Relaxed structures: Pnnm RuAs2(010) on P63mc BeO(10-10)

3 cells of RuAs2(010) on 4 of BeO(10-10), with [100] along [1-210]; the film is strained by −0.9% and −2.7% in the plane and +0.6% along its normal. The learned potential PET-MAD placed the film on the substrate, for up to three pairs of terminations. DFT then relaxed up to 6 Å on each side of the interface, with the rest of the substrate held and the rest of the film rigid, and the same atoms of each slab alone.

The interface (48 As, 56 Be, 56 O and 24 Ru atoms), relaxed in r2SCAN+rVV10:
184
Lattice="5.3774 0 0 0 8.7324 0 0 0 53.76" pbc="T T F"
O 2.688 2.743 6.728
O 5.376 2.743 6.728
O 2.688 7.109 6.728
O 5.376 7.109 6.728
Be 2.687 4.226 6.95
Be 5.376 4.226 6.95
Be 2.687 8.592 6.95
Be 5.376 8.592 6.95
O 1.342 0.538 7.428
O 4.031 0.538 7.428
Be 1.344 2.197 7.362
Be 4.032 2.197 7.362
O 1.342 4.905 7.428
O 4.031 4.905 7.428
Be 1.344 6.563 7.362
Be 4.032 6.563 7.362
O 1.343 2.722 9.02
O 4.032 2.722 9.02
O 1.343 7.088 9.02
O 4.032 7.088 9.02
Be 1.344 4.351 9.051
Be 4.033 4.351 9.051
Be 1.344 8.717 9.051
Be 4.033 8.717 9.051
O 0 0.537 9.778
O 2.689 0.537 9.778
Be 0 2.193 9.772
Be 2.688 2.193 9.772
O 0 4.903 9.778
O 2.689 4.903 9.778
Be 0 6.559 9.772
Be 2.688 6.559 9.772
Be 0 0 11.333
Be 2.689 0 11.333
O 0 2.716 11.333
O 2.689 2.716 11.333
Be 0 4.366 11.333
Be 2.689 4.366 11.333
O 0 7.082 11.333
O 2.689 7.082 11.333
O 1.344 0.533 12.109
O 4.033 0.533 12.109
Be 1.344 2.183 12.109
Be 4.033 2.183 12.109
O 1.344 4.899 12.109
O 4.033 4.899 12.109
Be 1.344 6.549 12.109
Be 4.033 6.549 12.109
Be 1.344 0 13.661
Be 4.033 0 13.661
O 1.344 2.716 13.661
O 4.033 2.716 13.661
Be 1.344 4.366 13.661
Be 4.033 4.366 13.661
O 1.344 7.082 13.661
O 4.033 7.082 13.661
O 0 0.533 14.438
O 2.689 0.533 14.438
Be 0 2.183 14.438
Be 2.689 2.183 14.438
O 0 4.899 14.438
O 2.689 4.899 14.438
Be 0 6.549 14.438
Be 2.689 6.549 14.438
Be 0 0 15.99
Be 2.689 0 15.99
O 0 2.716 15.99
O 2.689 2.716 15.99
Be 0 4.366 15.99
Be 2.689 4.366 15.99
O 0 7.082 15.99
O 2.689 7.082 15.99
O 1.344 0.533 16.766
O 4.033 0.533 16.766
Be 1.344 2.183 16.766
Be 4.033 2.183 16.766
O 1.344 4.899 16.766
O 4.033 4.899 16.766
Be 1.344 6.549 16.766
Be 4.033 6.549 16.766
Be 1.347 0.014 18.332
Be 4.035 0.011 18.321
O 1.347 2.72 18.33
O 4.034 2.718 18.332
Be 1.347 4.377 18.331
Be 4.034 4.373 18.322
O 1.347 7.087 18.322
O 4.034 7.085 18.319
O 2.702 0.541 19.081
O 5.37 0.542 19.079
Be 0.007 2.174 19.069
Be 2.685 2.173 19.071
O 2.699 4.902 19.079
O 5.371 4.903 19.076
Be 0.004 6.536 19.052
Be 2.688 6.535 19.055
Be 2.703 0.013 20.719
Be 5.375 0.014 20.709
O 0.003 2.724 20.697
O 2.69 2.723 20.709
Be 0.002 4.39 20.718
Be 2.695 4.388 20.73
O 2.703 7.096 20.667
O 5.367 7.095 20.655
Be 4.036 6.423 21.148
Be 4.037 2.055 21.176
Be 1.346 6.48 21.227
O 1.35 0.537 21.304
Be 1.345 2.053 21.286
O 1.349 4.968 21.302
O 4.041 0.564 21.418
O 4.039 4.94 21.404
As 0.942 1.825 23.916
As 0.945 7.502 23.872
As 0.93 4.618 24
Ru 4.614 0.286 24.83
Ru 4.578 6.082 24.938
Ru 4.553 3.207 24.977
As 2.737 1.726 25.602
As 2.739 7.563 25.577
As 2.733 4.655 25.672
As 0.058 0.282 27.022
As 0.045 3.193 27.115
As 0.05 6.109 27.09
Ru 1.828 1.731 27.903
Ru 1.838 4.654 27.942
Ru 1.83 7.568 27.896
As 3.614 0.282 28.724
As 3.595 3.19 28.766
As 3.602 6.112 28.756
As 0.932 1.747 30.183
As 0.932 4.658 30.183
As 0.932 7.568 30.183
Ru 4.522 0.28 31.023
Ru 4.522 3.191 31.023
Ru 4.522 6.101 31.023
As 2.735 1.734 31.862
As 2.735 4.645 31.862
As 2.735 7.555 31.862
As 0.049 0.278 33.297
As 0.049 3.189 33.297
As 0.049 6.1 33.297
Ru 1.835 1.732 34.138
Ru 1.835 4.643 34.138
Ru 1.835 7.554 34.138
As 3.624 0.285 34.977
As 3.624 3.196 34.977
As 3.624 6.106 34.977
As 0.932 1.747 36.414
As 0.932 4.658 36.414
As 0.932 7.568 36.414
Ru 4.522 0.28 37.254
Ru 4.522 3.191 37.254
Ru 4.522 6.101 37.254
As 2.735 1.734 38.093
As 2.735 4.645 38.093
As 2.735 7.555 38.093
As 0.049 0.278 39.528
As 0.049 3.189 39.528
As 0.049 6.1 39.528
Ru 1.835 1.732 40.369
Ru 1.835 4.643 40.369
Ru 1.835 7.554 40.369
As 3.624 0.285 41.208
As 3.624 3.196 41.208
As 3.624 6.106 41.208
As 0.92 1.738 42.631
As 0.92 4.649 42.631
As 0.92 7.559 42.631
Ru 4.532 0.281 43.472
Ru 4.532 3.191 43.472
Ru 4.532 6.102 43.472
As 2.745 1.737 44.296
As 2.745 4.648 44.296
As 2.745 7.559 44.296
As 0.079 0.282 45.755
As 0.079 3.193 45.755
As 0.079 6.104 45.755
Ru 1.906 1.734 46.476
Ru 1.906 4.645 46.476
Ru 1.906 7.556 46.476
As 3.657 0.285 47.462
As 3.657 3.196 47.462
As 3.657 6.107 47.462

The strained slab of Pnnm RuAs2(010) alone (48 As and 24 Ru atoms), relaxed in r2SCAN+rVV10:
72
Lattice="5.3774 0 0 0 8.7324 0 0 0 38.4" pbc="T T F"
As 1.019 1.825 7.397
As 1.019 4.736 7.397
As 1.019 7.647 7.397
Ru 4.665 0.37 8.428
Ru 4.665 3.28 8.428
Ru 4.665 6.191 8.428
As 2.808 1.825 9.114
As 2.808 4.736 9.114
As 2.808 7.647 9.114
As 0.13 0.37 10.585
As 0.13 3.281 10.585
As 0.13 6.191 10.585
Ru 1.91 1.826 11.419
Ru 1.91 4.736 11.419
Ru 1.91 7.647 11.419
As 3.681 0.369 12.255
As 3.681 3.28 12.255
As 3.681 6.191 12.255
As 1.012 1.832 13.687
As 1.012 4.742 13.687
As 1.012 7.653 13.687
Ru 4.602 0.365 14.528
Ru 4.602 3.275 14.528
Ru 4.602 6.186 14.528
As 2.815 1.819 15.367
As 2.815 4.729 15.367
As 2.815 7.64 15.367
As 0.129 0.363 16.802
As 0.129 3.274 16.802
As 0.129 6.185 16.802
Ru 1.915 1.817 17.642
Ru 1.915 4.728 17.642
Ru 1.915 7.639 17.642
As 3.704 0.369 18.481
As 3.704 3.28 18.481
As 3.704 6.191 18.481
As 1.012 1.832 19.919
As 1.012 4.742 19.919
As 1.012 7.653 19.919
Ru 4.602 0.365 20.759
Ru 4.602 3.275 20.759
Ru 4.602 6.186 20.759
As 2.815 1.819 21.598
As 2.815 4.729 21.598
As 2.815 7.64 21.598
As 0.129 0.363 23.033
As 0.129 3.274 23.033
As 0.129 6.185 23.033
Ru 1.915 1.817 23.874
Ru 1.915 4.728 23.874
Ru 1.915 7.639 23.874
As 3.704 0.369 24.712
As 3.704 3.28 24.712
As 3.704 6.191 24.712
As 1 1.823 26.135
As 1 4.733 26.135
As 1 7.644 26.135
Ru 4.612 0.365 26.977
Ru 4.612 3.276 26.977
Ru 4.612 6.187 26.977
As 2.825 1.822 27.801
As 2.825 4.732 27.801
As 2.825 7.643 27.801
As 0.159 0.367 29.26
As 0.159 3.278 29.26
As 0.159 6.189 29.26
Ru 1.986 1.819 29.98
Ru 1.986 4.73 29.98
Ru 1.986 7.641 29.98
As 3.737 0.37 30.967
As 3.737 3.281 30.967
As 3.737 6.191 30.967
